Relaxed structures from a DFT study of these cases:
- tricarbonyl(trimethylenemethane)ruthenium adsorbed on a full inhibitor layer of aniline (bound by aniline → C6H6N* + ½ H2; 2.6 per nm²) on bare Mo(110)
- the reaction Ru(tmm)(CO)3 → Ru(tmm)(CO)2* + CO* (Ru(tmm)(CO)3 = tricarbonyl(trimethylenemethane)ruthenium) at a full inhibitor layer of aniline (bound by aniline → C6H6N* + ½ H2; 2.6 per nm²) on bare Mo(110)
- the reaction Ru(tmm)(CO)3 → C7H5O3Ru* + H* (by C-H scission; Ru(tmm)(CO)3 = tricarbonyl(trimethylenemethane)ruthenium) at a full inhibitor layer of aniline (bound by aniline → C6H6N* + ½ H2; 2.6 per nm²) on bare Mo(110)
- tricarbonyl(trimethylenemethane)ruthenium adsorbed on a full inhibitor layer of aniline (bound by aniline → C6H6N* + ½ H2; 2.6 per nm²), less one molecule per cell, on bare Mo(110)
- the reaction Ru(tmm)(CO)3 → Ru(tmm)(CO)2* + CO* (Ru(tmm)(CO)3 = tricarbonyl(trimethylenemethane)ruthenium) at a full inhibitor layer of aniline (bound by aniline → C6H6N* + ½ H2; 2.6 per nm²), less one molecule per cell, on bare Mo(110)

They can include metastable forms and reference structures, such as a clean host or a free molecule. Learned potentials proposed many of the starting structures, and made any amorphous part.

A slab (C31H30Mo88N4O3Ru), relaxed in r2SCAN+rVV10 with the first 44 atoms held:
157
Lattice="12.9631 0 0 -6.1003 11.8623 0 0 0 27.5" pbc="T T F"
Mo 6.482 0 6
Mo 9.15 0.539 6
Mo 11.819 1.078 6
Mo 1.525 1.618 6
Mo 4.194 2.157 6
Mo 6.863 2.696 6
Mo 9.532 3.235 6
Mo -0.762 3.774 6
Mo 1.906 4.314 6
Mo 4.575 4.853 6
Mo 7.244 5.392 6
Mo -3.05 5.931 6
Mo -0.381 6.47 6
Mo 2.288 7.01 6
Mo 4.957 7.549 6
Mo 7.625 8.088 6
Mo -2.669 8.627 6
Mo 0 9.166 6
Mo 2.669 9.706 6
Mo 5.338 10.245 6
Mo -4.957 10.784 6
Mo -2.288 11.323 6
Mo 0 0 8.223
Mo 2.669 0.539 8.223
Mo 5.338 1.078 8.223
Mo 8.007 1.618 8.223
Mo 10.676 2.157 8.223
Mo 0.381 2.696 8.223
Mo 3.05 3.235 8.223
Mo 5.719 3.774 8.223
Mo 8.388 4.314 8.223
Mo -1.906 4.853 8.223
Mo 0.763 5.392 8.223
Mo 3.431 5.931 8.223
Mo 6.1 6.47 8.223
Mo 8.769 7.01 8.223
Mo -1.525 7.549 8.223
Mo 1.144 8.088 8.223
Mo 3.813 8.627 8.223
Mo 6.482 9.166 8.223
Mo -3.813 9.706 8.223
Mo -1.144 10.245 8.223
Mo 1.525 10.784 8.223
Mo 4.194 11.323 8.223
Mo 11.822 1.064 10.439
Mo 1.515 1.598 10.378
Mo 6.866 2.681 10.438
Mo 9.538 3.233 10.439
Mo 4.587 4.856 10.429
Mo 2.29 6.995 10.44
Mo 4.947 7.529 10.377
Mo -2.666 8.612 10.44
Mo 0.005 9.163 10.439
Mo -4.945 10.786 10.43
Mo 6.474 0.043 10.463
Mo 9.173 0.539 10.516
Mo 4.186 2.155 10.475
Mo -0.791 3.8 10.458
Mo 1.915 4.309 10.473
Mo 7.233 5.409 10.456
Mo -3.057 5.975 10.463
Mo -0.358 6.47 10.516
Mo 7.618 8.087 10.477
Mo 2.64 9.731 10.458
Mo 5.347 10.241 10.472
Mo -2.3 11.338 10.456
Mo 0.497 2.656 12.545
Mo 8.462 4.294 12.531
Mo 3.929 8.586 12.542
Mo -1.07 10.224 12.532
Mo 2.709 0.546 12.607
Mo 3.029 3.251 12.573
Mo 5.641 3.766 12.627
Mo -1.855 4.833 12.605
Mo 3.439 5.921 12.639
Mo 6.143 6.479 12.609
Mo 6.461 9.183 12.574
Mo -3.891 9.694 12.633
Mo 1.575 10.763 12.605
Mo -6.094 11.852 12.64
Mo 7.982 1.697 12.74
Mo 10.755 2.135 12.712
Mo -1.548 7.627 12.743
Mo 1.224 8.067 12.712
Mo 5.329 1.028 12.787
Mo 0.709 5.444 12.76
Mo 8.763 6.96 12.796
Mo 4.14 11.375 12.758
N 7.357 5.885 14.343
N -2.179 11.822 14.338
N -0.699 4.61 14.394
N 2.737 10.541 14.39
C 7.075 4.465 14.476
C -2.456 10.402 14.485
C -0.636 3.184 14.564
C 2.799 9.115 14.563
C 0.776 1.146 14.727
C 0.683 2.601 14.713
C 8.161 3.513 14.679
C 4.212 7.077 14.723
C 4.118 8.532 14.709
C -1.365 9.457 14.691
C 11.273 0.94 14.8
C 6.551 1.629 14.833
C 5.466 2.603 14.798
C 5.74 4.017 14.791
C 1.746 6.871 14.799
C -2.967 7.563 14.846
C -4.056 8.533 14.814
C -3.788 9.948 14.8
C 12.588 0.312 14.866
C 7.91 2.112 14.933
C 11.149 2.385 14.854
C 3.06 6.243 14.865
C -1.611 8.053 14.939
C 1.622 8.317 14.853
H 9.088 3.942 15.044
H -0.436 9.889 15.049
H 1.725 0.753 15.078
H 5.162 6.683 15.069
H 3.927 0.43 15.246
H 4.503 2.325 15.21
H 1.458 3.188 15.203
H 5.035 4.693 15.249
H -0.916 5.123 15.25
H 7.951 8.251 15.247
H 4.892 9.122 15.196
H 2.522 11.051 15.245
H 10.471 0.378 15.271
H 6.35 0.664 15.287
H 0.944 6.309 15.269
H 7.386 6.339 15.26
H -3.16 6.605 15.318
H -4.496 10.625 15.253
H 10.353 2.829 15.436
H 3.144 5.307 15.41
H 0.827 8.761 15.435
H 6.571 11.238 15.408
H 8.617 1.559 15.541
H -0.904 7.505 15.553
O 1.717 11.517 17.445
O 3.57 1.533 17.453
O 7.332 4.307 17.62
C 7.209 0.473 17.97
C 4.585 1.634 17.979
C 6.907 3.343 18.061
Ru 6.221 1.782 18.947
C 5.648 0.454 20.655
C 7.591 1.883 20.719
C 5.381 2.851 20.73
H 0.163 11.43 20.745
H 4.58 0.303 20.754
H 8.25 1.029 20.811
H 4.307 2.755 20.831
H 8.046 2.854 20.866
H 5.786 3.844 20.877
C 6.204 1.719 21.025

A slab (C31H30Mo88N4O3Ru), relaxed in r2SCAN+rVV10 with the first 44 atoms held:
157
Lattice="12.9631 0 0 -6.1003 11.8623 0 0 0 27.5" pbc="T T F"
Mo 6.482 0 6
Mo 9.15 0.539 6
Mo 11.819 1.078 6
Mo 1.525 1.618 6
Mo 4.194 2.157 6
Mo 6.863 2.696 6
Mo 9.532 3.235 6
Mo -0.762 3.774 6
Mo 1.906 4.314 6
Mo 4.575 4.853 6
Mo 7.244 5.392 6
Mo -3.05 5.931 6
Mo -0.381 6.47 6
Mo 2.288 7.01 6
Mo 4.957 7.549 6
Mo 7.625 8.088 6
Mo -2.669 8.627 6
Mo 0 9.166 6
Mo 2.669 9.706 6
Mo 5.338 10.245 6
Mo -4.957 10.784 6
Mo -2.288 11.323 6
Mo 0 0 8.223
Mo 2.669 0.539 8.223
Mo 5.338 1.078 8.223
Mo 8.007 1.618 8.223
Mo 10.676 2.157 8.223
Mo 0.381 2.696 8.223
Mo 3.05 3.235 8.223
Mo 5.719 3.774 8.223
Mo 8.388 4.314 8.223
Mo -1.906 4.853 8.223
Mo 0.763 5.392 8.223
Mo 3.431 5.931 8.223
Mo 6.1 6.47 8.223
Mo 8.769 7.01 8.223
Mo -1.525 7.549 8.223
Mo 1.144 8.088 8.223
Mo 3.813 8.627 8.223
Mo 6.482 9.166 8.223
Mo -3.813 9.706 8.223
Mo -1.144 10.245 8.223
Mo 1.525 10.784 8.223
Mo 4.194 11.323 8.223
Mo 11.822 1.065 10.439
Mo 1.516 1.599 10.376
Mo 6.867 2.682 10.439
Mo 9.538 3.232 10.439
Mo 4.587 4.855 10.429
Mo 2.29 6.995 10.439
Mo 4.947 7.529 10.376
Mo -2.666 8.611 10.439
Mo 0.005 9.163 10.438
Mo -4.945 10.787 10.428
Mo 6.475 0.044 10.461
Mo 9.173 0.539 10.516
Mo 4.188 2.156 10.476
Mo -0.791 3.799 10.457
Mo 1.915 4.308 10.473
Mo 7.234 5.408 10.456
Mo -3.057 5.974 10.461
Mo -0.359 6.47 10.517
Mo 7.619 8.087 10.475
Mo 2.641 9.73 10.456
Mo 5.346 10.239 10.472
Mo -2.299 11.339 10.455
Mo 0.497 2.655 12.547
Mo 8.465 4.294 12.532
Mo 3.928 8.586 12.545
Mo -1.068 10.225 12.529
Mo 2.71 0.549 12.607
Mo 3.03 3.252 12.576
Mo 5.64 3.767 12.63
Mo -1.857 4.831 12.605
Mo 3.437 5.921 12.639
Mo 6.142 6.481 12.608
Mo 6.46 9.184 12.572
Mo -3.892 9.695 12.628
Mo 1.575 10.762 12.604
Mo -6.094 11.851 12.639
Mo 7.98 1.698 12.741
Mo 10.756 2.133 12.712
Mo -1.55 7.626 12.742
Mo 1.225 8.065 12.71
Mo 5.33 1.03 12.788
Mo 0.708 5.442 12.759
Mo 8.762 6.963 12.795
Mo 4.138 11.374 12.759
N 7.358 5.89 14.339
N -2.172 11.816 14.335
N -0.705 4.607 14.396
N 2.728 10.542 14.394
C 7.077 4.469 14.479
C -2.452 10.397 14.483
C -0.638 3.18 14.565
C 2.792 9.116 14.565
C 0.781 1.146 14.72
C 0.683 2.602 14.714
C 8.164 3.519 14.689
C 4.212 7.081 14.718
C 4.112 8.537 14.711
C -1.365 9.449 14.684
C 11.279 0.932 14.796
C 6.553 1.636 14.837
C 5.468 2.609 14.805
C 5.742 4.022 14.796
C 1.748 6.867 14.796
C -2.973 7.561 14.849
C -4.06 8.532 14.807
C -3.789 9.949 14.787
C 12.595 0.308 14.862
C 7.911 2.117 14.939
C 11.149 2.377 14.854
C 3.064 6.242 14.861
C -1.613 8.045 14.937
C 1.617 8.312 14.853
H 9.095 3.946 15.046
H -0.429 9.876 15.025
H 1.734 0.758 15.064
H 5.165 6.691 15.06
H 3.954 0.42 15.246
H 4.51 2.332 15.234
H 1.454 3.189 15.209
H 7.946 8.256 15.241
H 4.883 9.129 15.2
H -4.497 10.631 15.23
H 2.493 11.05 15.246
H 10.478 0.365 15.264
H 6.357 0.674 15.294
H 5.039 4.701 15.251
H -0.919 5.118 15.253
H 0.948 6.299 15.264
H 7.383 6.351 15.253
H -3.168 6.603 15.322
H 10.351 2.815 15.437
H 3.151 5.308 15.407
H 0.819 8.75 15.436
H 6.581 11.234 15.405
H -0.902 7.493 15.543
H 8.612 1.561 15.552
O 0.882 10.951 17.164
O 3.106 1.817 17.355
H -2.34 9.022 17.377
H -3.825 10.086 17.542
C -0.078 11.145 17.761
C 3.644 0.966 17.904
C -2.899 9.732 17.975
Ru -1.634 11.38 18.842
H -0.864 8.679 19.345
C -2.766 9.721 19.397
H -4.358 11.168 19.68
C -1.461 9.404 19.886
C -3.418 10.8 20.072
C 5.319 0.582 20.184
H -1.266 9.485 20.948
O 5.807 1.195 21.017
H -3.268 10.916 21.138

A slab (C31H30Mo88N4O3Ru), relaxed in r2SCAN+rVV10 with the first 44 atoms held:
157
Lattice="12.9631 0 0 -6.1003 11.8623 0 0 0 27.5" pbc="T T F"
Mo 6.482 0 6
Mo 9.15 0.539 6
Mo 11.819 1.078 6
Mo 1.525 1.618 6
Mo 4.194 2.157 6
Mo 6.863 2.696 6
Mo 9.532 3.235 6
Mo -0.762 3.774 6
Mo 1.906 4.314 6
Mo 4.575 4.853 6
Mo 7.244 5.392 6
Mo -3.05 5.931 6
Mo -0.381 6.47 6
Mo 2.288 7.01 6
Mo 4.957 7.549 6
Mo 7.625 8.088 6
Mo -2.669 8.627 6
Mo 0 9.166 6
Mo 2.669 9.706 6
Mo 5.338 10.245 6
Mo -4.957 10.784 6
Mo -2.288 11.323 6
Mo 0 0 8.223
Mo 2.669 0.539 8.223
Mo 5.338 1.078 8.223
Mo 8.007 1.618 8.223
Mo 10.676 2.157 8.223
Mo 0.381 2.696 8.223
Mo 3.05 3.235 8.223
Mo 5.719 3.774 8.223
Mo 8.388 4.314 8.223
Mo -1.906 4.853 8.223
Mo 0.763 5.392 8.223
Mo 3.431 5.931 8.223
Mo 6.1 6.47 8.223
Mo 8.769 7.01 8.223
Mo -1.525 7.549 8.223
Mo 1.144 8.088 8.223
Mo 3.813 8.627 8.223
Mo 6.482 9.166 8.223
Mo -3.813 9.706 8.223
Mo -1.144 10.245 8.223
Mo 1.525 10.784 8.223
Mo 4.194 11.323 8.223
Mo 9.126 0.525 10.445
Mo 1.511 1.615 10.41
Mo 6.861 2.676 10.438
Mo 9.534 3.219 10.431
Mo -0.772 3.814 10.433
Mo 4.584 4.836 10.443
Mo -3.059 5.96 10.444
Mo 2.302 6.997 10.418
Mo 4.967 7.529 10.387
Mo -2.665 8.614 10.43
Mo 0.001 9.169 10.445
Mo 6.464 0.034 10.458
Mo 11.785 1.058 10.469
Mo 4.181 2.146 10.507
Mo 1.917 4.326 10.456
Mo 7.232 5.389 10.468
Mo -0.36 6.491 10.496
Mo 7.623 8.067 10.47
Mo 2.65 9.738 10.468
Mo 5.362 10.237 10.489
Mo -4.945 10.792 10.457
Mo -2.293 11.333 10.464
Mo 10.67 2.079 12.546
Mo 0.337 2.788 12.478
Mo 8.458 4.278 12.558
Mo -1.878 4.85 12.573
Mo 3.462 5.915 12.603
Mo 6.146 6.445 12.646
Mo 3.918 8.515 12.582
Mo 6.495 9.153 12.646
Mo -3.866 9.667 12.591
Mo -1.114 10.266 12.57
Mo 1.567 10.737 12.616
Mo 5.364 1.03 12.749
Mo 8.036 1.617 12.692
Mo 3.01 3.211 12.658
Mo 5.666 3.711 12.662
Mo 0.686 5.523 12.704
Mo 8.758 6.947 12.737
Mo -1.55 7.614 12.7
Mo 1.226 8.057 12.706
Mo 0.08 0.078 12.763
Mo 2.621 0.642 12.801
Mo 4.191 11.236 12.828
C 5.759 10.663 14.049
N -0.642 4.75 14.337
N 7.434 5.767 14.314
N -2.124 11.659 14.309
N 2.661 10.463 14.399
C -0.799 2.276 14.51
C 7.196 4.345 14.494
C -2.446 10.254 14.499
C 2.121 2.124 14.647
C 1.384 3.386 14.57
C -0.045 3.478 14.574
C 2.716 9.035 14.576
H 11.083 2.361 14.737
C 8.31 3.422 14.724
C 4.166 7.016 14.704
C -4.023 8.369 14.744
C 4.018 8.443 14.725
C -1.355 9.324 14.701
C 1.268 0.903 14.774
C -0.155 1.031 14.848
C 5.624 2.464 14.808
C 5.857 3.89 14.812
C 3.041 6.153 14.809
C 1.712 6.782 14.761
C -2.928 7.417 14.799
C -3.781 9.785 14.756
C 6.729 1.521 14.85
C 8.068 2.02 14.943
H 1.902 4.279 14.872
C -1.585 7.922 14.915
C 1.557 8.226 14.854
H 5.128 6.64 15.045
H -0.425 9.76 15.042
H 9.248 3.83 15.092
H 7.971 8.098 15.147
O 6.244 10.087 15.09
H 4.159 0.255 15.205
H -0.785 5.3 15.182
H 7.606 6.225 15.213
H -3.111 6.441 15.236
H 4.798 9.016 15.193
H -4.554 10.388 15.196
H 6.548 0.542 15.281
H 4.701 2.158 15.283
H 5.182 4.544 15.349
H 0.937 6.231 15.28
H 2.545 10.986 15.264
H 2.929 2.132 15.38
H 3.177 5.264 15.418
H 1.676 0.177 15.465
H 12.281 0.386 15.53
H 8.808 1.439 15.479
H -0.864 7.362 15.498
H 0.772 8.632 15.474
H 6.116 7.411 16.836
H 8.296 8.53 17.247
C 4.165 10.768 17.325
Ru 5.951 10.212 17.375
O 3.064 11.112 17.43
C 5.687 7.984 17.652
C 12.76 0.043 17.764
H 4.704 7.675 17.985
C 7.811 9.096 18.033
O 0.248 1.032 18.152
C 6.572 8.632 18.561
H -4.499 9.675 18.673
C 5.923 9.576 19.436
H 4.933 9.34 19.809
H 6.538 10.171 20.1

A slab (C31H30Mo88N4O3Ru), relaxed in r2SCAN+rVV10 with the first 44 atoms held:
157
Lattice="12.9631 0 0 -6.1003 11.8623 0 0 0 27.5" pbc="T T F"
Mo 6.482 0 6
Mo 9.15 0.539 6
Mo 11.819 1.078 6
Mo 1.525 1.618 6
Mo 4.194 2.157 6
Mo 6.863 2.696 6
Mo 9.532 3.235 6
Mo -0.762 3.774 6
Mo 1.906 4.314 6
Mo 4.575 4.853 6
Mo 7.244 5.392 6
Mo -3.05 5.931 6
Mo -0.381 6.47 6
Mo 2.288 7.01 6
Mo 4.957 7.549 6
Mo 7.625 8.088 6
Mo -2.669 8.627 6
Mo 0 9.166 6
Mo 2.669 9.706 6
Mo 5.338 10.245 6
Mo -4.957 10.784 6
Mo -2.288 11.323 6
Mo 0 0 8.223
Mo 2.669 0.539 8.223
Mo 5.338 1.078 8.223
Mo 8.007 1.618 8.223
Mo 10.676 2.157 8.223
Mo 0.381 2.696 8.223
Mo 3.05 3.235 8.223
Mo 5.719 3.774 8.223
Mo 8.388 4.314 8.223
Mo -1.906 4.853 8.223
Mo 0.763 5.392 8.223
Mo 3.431 5.931 8.223
Mo 6.1 6.47 8.223
Mo 8.769 7.01 8.223
Mo -1.525 7.549 8.223
Mo 1.144 8.088 8.223
Mo 3.813 8.627 8.223
Mo 6.482 9.166 8.223
Mo -3.813 9.706 8.223
Mo -1.144 10.245 8.223
Mo 1.525 10.784 8.223
Mo 4.194 11.323 8.223
Mo 1.499 1.601 10.442
Mo 6.863 2.68 10.437
Mo 9.539 3.22 10.434
Mo -0.768 3.819 10.435
Mo 4.581 4.835 10.45
Mo -3.052 5.963 10.447
Mo 2.3 7.001 10.412
Mo 4.957 7.514 10.364
Mo -2.673 8.62 10.44
Mo 0.001 9.17 10.435
Mo 2.643 9.729 10.444
Mo 6.461 0.041 10.463
Mo 9.145 0.517 10.472
Mo 11.811 1.075 10.468
Mo 4.171 2.14 10.514
Mo 1.924 4.329 10.459
Mo 7.236 5.389 10.464
Mo -0.355 6.496 10.489
Mo 7.631 8.054 10.452
Mo 5.361 10.261 10.482
Mo -4.941 10.793 10.462
Mo -2.302 11.333 10.471
Mo 10.682 2.084 12.549
Mo 0.334 2.802 12.477
Mo 3.925 8.551 12.531
Mo 8.462 4.292 12.557
Mo -1.866 4.861 12.57
Mo 3.462 5.934 12.626
Mo 6.162 6.453 12.64
Mo 6.472 9.102 12.567
Mo -1.117 10.276 12.551
Mo 1.573 10.748 12.593
Mo 8.014 1.661 12.711
Mo 3.005 3.209 12.67
Mo 5.649 3.72 12.661
Mo 0.715 5.532 12.695
Mo 8.777 6.962 12.747
Mo -1.526 7.61 12.682
Mo 1.232 8.077 12.707
Mo -3.863 9.648 12.653
Mo 4.12 11.319 12.72
Mo 2.573 0.649 12.845
Mo 5.348 1.037 12.763
Mo 6.867 11.849 12.929
N -0.603 4.8 14.331
N 7.453 5.78 14.313
C 6.584 10.399 14.26
N -2.089 11.685 14.32
N 2.73 10.527 14.37
C -0.834 2.345 14.493
C 7.192 4.36 14.486
C 2.798 9.099 14.548
C -2.342 10.264 14.501
C 1.387 3.386 14.612
C -0.038 3.518 14.587
C 2.064 2.096 14.692
H 11.051 2.495 14.702
C 8.295 3.418 14.711
C 4.263 7.098 14.675
C 4.114 8.537 14.687
C -1.248 9.344 14.7
C 1.175 0.893 14.786
C -0.273 1.053 14.843
C 5.593 2.503 14.82
C 5.852 3.924 14.813
C 3.144 6.226 14.828
C 1.814 6.834 14.775
C -2.822 7.426 14.811
C 1.644 8.278 14.844
C -3.922 8.375 14.781
C -3.66 9.788 14.803
C 6.685 1.542 14.851
C 8.033 2.022 14.947
H 1.937 4.263 14.916
C -1.484 7.941 14.908
H 5.231 6.733 15.017
H -0.311 9.776 15.022
H 9.235 3.815 15.085
H 4.184 0.277 15.221
H -0.738 5.364 15.168
H 7.603 6.238 15.216
H -2.995 6.446 15.243
H 8.089 8.108 15.225
H 4.871 9.125 15.177
H 2.592 11.051 15.232
H 6.495 0.567 15.287
H 4.666 2.215 15.297
H 5.185 4.594 15.34
H 1.044 6.272 15.29
H -4.34 10.408 15.35
H 2.873 2.069 15.423
H 3.284 5.336 15.435
O 6.56 9.977 15.419
H 1.549 0.18 15.51
H 8.761 1.44 15.498
H -0.745 7.375 15.46
H 0.877 8.677 15.492
H 12.162 0.489 15.603
H 6.003 7.564 17.08
C 4.394 11.053 17.381
O 3.313 11.471 17.361
H 8.271 8.476 17.522
Ru 6.123 10.365 17.574
C 0.081 0.162 17.893
C 5.62 8.184 17.884
O 0.576 1.157 18.201
H 4.603 7.986 18.199
C 7.834 9.087 18.305
C 6.543 8.755 18.807
H -4.432 9.601 18.955
C 5.968 9.777 19.649
H 4.951 9.644 19.998
H 6.621 10.318 20.322

A slab (C24H24Mo88N4), relaxed in r2SCAN+rVV10 with the first 44 atoms held:
140
Lattice="12.9631 0 0 -6.1003 11.8623 0 0 0 22.5" pbc="T T F"
Mo 6.482 0 6
Mo 9.15 0.539 6
Mo 11.819 1.078 6
Mo 1.525 1.618 6
Mo 4.194 2.157 6
Mo 6.863 2.696 6
Mo 9.532 3.235 6
Mo -0.762 3.774 6
Mo 1.906 4.314 6
Mo 4.575 4.853 6
Mo 7.244 5.392 6
Mo -3.05 5.931 6
Mo -0.381 6.47 6
Mo 2.288 7.01 6
Mo 4.957 7.549 6
Mo 7.625 8.088 6
Mo -2.669 8.627 6
Mo 0 9.166 6
Mo 2.669 9.706 6
Mo 5.338 10.245 6
Mo -4.957 10.784 6
Mo -2.288 11.323 6
Mo 0 0 8.223
Mo 2.669 0.539 8.223
Mo 5.338 1.078 8.223
Mo 8.007 1.618 8.223
Mo 10.676 2.157 8.223
Mo 0.381 2.696 8.223
Mo 3.05 3.235 8.223
Mo 5.719 3.774 8.223
Mo 8.388 4.314 8.223
Mo -1.906 4.853 8.223
Mo 0.763 5.392 8.223
Mo 3.431 5.931 8.223
Mo 6.1 6.47 8.223
Mo 8.769 7.01 8.223
Mo -1.525 7.549 8.223
Mo 1.144 8.088 8.223
Mo 3.813 8.627 8.223
Mo 6.482 9.166 8.223
Mo -3.813 9.706 8.223
Mo -1.144 10.245 8.223
Mo 1.525 10.784 8.223
Mo 4.194 11.323 8.223
Mo 1.506 1.601 10.425
Mo 6.857 2.679 10.439
Mo 9.538 3.223 10.43
Mo -0.77 3.819 10.438
Mo -3.06 5.969 10.446
Mo 2.3 7 10.421
Mo 4.961 7.516 10.373
Mo -2.664 8.612 10.442
Mo -0.001 9.164 10.441
Mo 2.641 9.733 10.446
Mo -4.931 10.789 10.441
Mo 6.46 0.034 10.471
Mo 9.143 0.521 10.464
Mo 11.814 1.067 10.457
Mo 4.175 2.137 10.515
Mo 1.922 4.324 10.47
Mo 4.577 4.835 10.452
Mo 7.235 5.391 10.463
Mo -0.354 6.49 10.499
Mo 7.617 8.079 10.478
Mo 5.36 10.255 10.476
Mo -2.296 11.324 10.466
Mo 10.662 2.082 12.539
Mo 0.337 2.765 12.478
Mo 3.936 8.574 12.504
Mo 8.462 4.287 12.555
Mo -1.856 4.846 12.582
Mo 3.46 5.925 12.647
Mo 6.152 6.461 12.628
Mo 6.452 9.205 12.598
Mo -3.894 9.644 12.636
Mo -1.124 10.261 12.57
Mo 1.593 10.737 12.591
Mo 8.007 1.66 12.709
Mo 2.999 3.199 12.669
Mo 5.645 3.723 12.662
Mo 0.714 5.509 12.699
Mo -1.521 7.603 12.708
Mo 1.244 8.078 12.71
Mo 4.157 11.336 12.714
Mo 2.569 0.606 12.811
Mo 5.349 1.017 12.752
Mo 8.777 6.941 12.754
Mo 6.862 11.849 12.768
N -0.597 4.689 14.346
N 7.448 5.761 14.305
N -2.138 11.63 14.311
N 2.835 10.559 14.363
C -0.839 2.203 14.474
C 7.183 4.344 14.483
C 2.92 9.137 14.549
C -2.424 10.218 14.509
C 1.379 3.278 14.62
C -0.046 3.391 14.595
C 1.181 0.773 14.72
C 2.055 1.991 14.681
H 11.043 2.349 14.682
C 8.286 3.402 14.704
C 4.348 7.108 14.659
C 4.247 8.565 14.66
C -1.313 9.304 14.705
C -0.281 0.879 14.787
C 6.667 1.528 14.839
C 5.578 2.493 14.816
C 5.844 3.911 14.815
C 3.205 6.265 14.849
C 1.884 6.885 14.799
C -2.861 7.372 14.818
C -3.971 8.306 14.797
C 1.745 8.331 14.845
C -3.749 9.726 14.801
C 8.019 2.004 14.936
H 1.923 4.163 14.93
C -1.522 7.898 14.921
H 5.307 6.715 14.997
H -0.385 9.745 15.042
H 9.229 3.795 15.077
H 5.038 9.16 15.118
H 4.15 0.234 15.203
H -0.727 5.243 15.192
H 7.619 6.21 15.209
H -3.025 6.388 15.244
H 8.048 8.012 15.246
H 2.637 11.085 15.213
H 6.472 0.549 15.267
H 4.647 2.203 15.286
H 5.175 4.586 15.331
H 1.097 6.327 15.297
H -4.495 10.33 15.282
H 1.582 0.054 15.421
H 2.863 1.945 15.413
H 3.328 5.366 15.445
H 12.174 0.283 15.543
H 8.75 1.421 15.484
H -0.78 7.349 15.49
H 0.971 8.76 15.47
